Relaxed crystal structures

YB3O6 (R3), relaxed in r2SCAN:
{"group": "R3", "cell": {"a": 6.77, "c": 6.115}, "sites": [["Y", "3a", 0, 0, 0], ["B", "9b", 0.4411, 0.1475, 0.7791], ["O", "9b", 0.4059, 0.1095, 1.0188], ["O", "9b", 0.6276, 0.117, 0.7055]]}

YB3O6 (Cc), relaxed in r2SCAN:
{"group": "Cc", "cell": {"a": 8.654, "b": 4.436, "c": 8.67, "beta": 102.46}, "sites": [["Y", "4a", 0, 0.5589, 0], ["B", "4a", 0.0988, 0.9143, 0.3205], ["B", "4a", 0.2287, 0.9429, 0.6157], ["B", "4a", 0.3052, 0.4395, 0.7504], ["O", "4a", 0.082, 0.0345, 0.1637], ["O", "4a", 0.1495, 0.5976, 0.3055], ["O", "4a", 0.2114, 0.0605, 0.4519], ["O", "4a", 0.2736, 0.6282, 0.6112], ["O", "4a", 0.352, 0.1274, 0.7139], ["O", "4a", 0.4421, 0.5581, 0.8676]]}

YB3O6 (P21), relaxed in r2SCAN:
{"group": "P2_1", "cell": {"a": 9.273, "b": 4.192, "c": 4.404, "beta": 101.15}, "sites": [["Y", "2a", 0.8253, 0, 0.4665], ["B", "2a", 0.0747, -0.0105, 0.9482], ["B", "2a", 0.3501, 0.0241, 0.1095], ["B", "2a", 0.5019, 0.0481, 0.6768], ["O", "2a", 0.9372, 0.145, -0.0079], ["O", "2a", 0.0819, 0.0143, 0.6249], ["O", "2a", 0.206, 0.126, 0.147], ["O", "2a", 0.3736, 0.1082, 0.8031], ["O", "2a", 0.4686, 0.1902, 0.3521], ["O", "2a", 0.6381, 0.1845, 0.8244]]}

YB3O6 (C2), relaxed in r2SCAN:
{"group": "C2", "cell": {"a": 7.618, "b": 3.703, "c": 6.168, "beta": 102.58}, "sites": [["Y", "2a", 0, 0, 0], ["B", "4c", 0.2742, 0.5739, 0.3455], ["B", "2b", 0, 0.524, 0.5], ["O", "4c", 0.1956, 0.4229, 0.1428], ["O", "4c", 0.9185, 0.2996, 0.3157], ["O", "4c", 0.1441, 0.7669, 0.4533]]}

Y2Be4O7 (P-4), relaxed in r2SCAN:
{"group": "P-4", "cell": {"a": 3.747, "c": 9.482}, "sites": [["Y", "2g", 0, 0.5, 0.1631], ["Be", "4h", 0.2616, 0.2304, 0.3989], ["O", "1a", 0, 0, 0], ["O", "2e", 0, 0, 0.3001], ["O", "2f", 0.5, 0.5, 0.2868], ["O", "2g", 0, 0.5, 0.4953]]}

YB3O6 (P1), relaxed in r2SCAN:
{"group": "P1", "cell": {"a": 8.208, "b": 4.321, "c": 4.887, "alpha": 89.82, "beta": 89.35, "gamma": 104.72}, "sites": [["Y", "1a", 0, 0, 0], ["Y", "1a", 0.3785, 0.6045, 0.0173], ["B", "1a", 0.5022, 0.1371, 0.6017], ["B", "1a", 0.6544, 0.7282, 0.4995], ["B", "1a", 0.7729, 0.2724, 0.3352], ["B", "1a", 0.0686, 0.5463, 0.5693], ["B", "1a", 0.2175, 0.1228, 0.4215], ["B", "1a", 0.7546, 0.4223, 0.8384], ["O", "1a", 0.1318, 0.5181, 0.8331], ["O", "1a", 0.3422, 0.195, 0.6323], ["O", "1a", 0.4914, 0.806, 0.5232], ["O", "1a", 0.6136, 0.3781, 0.3926], ["O", "1a", 0.7492, 0.9362, 0.2922], ["O", "1a", 0.8525, 0.43, 0.0871], ["O", "1a", 0.1476, 0.4021, 0.3559], ["O", "1a", 0.2787, 1.0557, 0.1553], ["O", "1a", 0.5915, 0.2037, 0.8567], ["O", "1a", 0.7378, 0.7342, 0.7635], ["O", "1a", 0.8736, 0.3533, 0.5928], ["O", "1a", 0.0655, 0.8729, 0.5076]]}
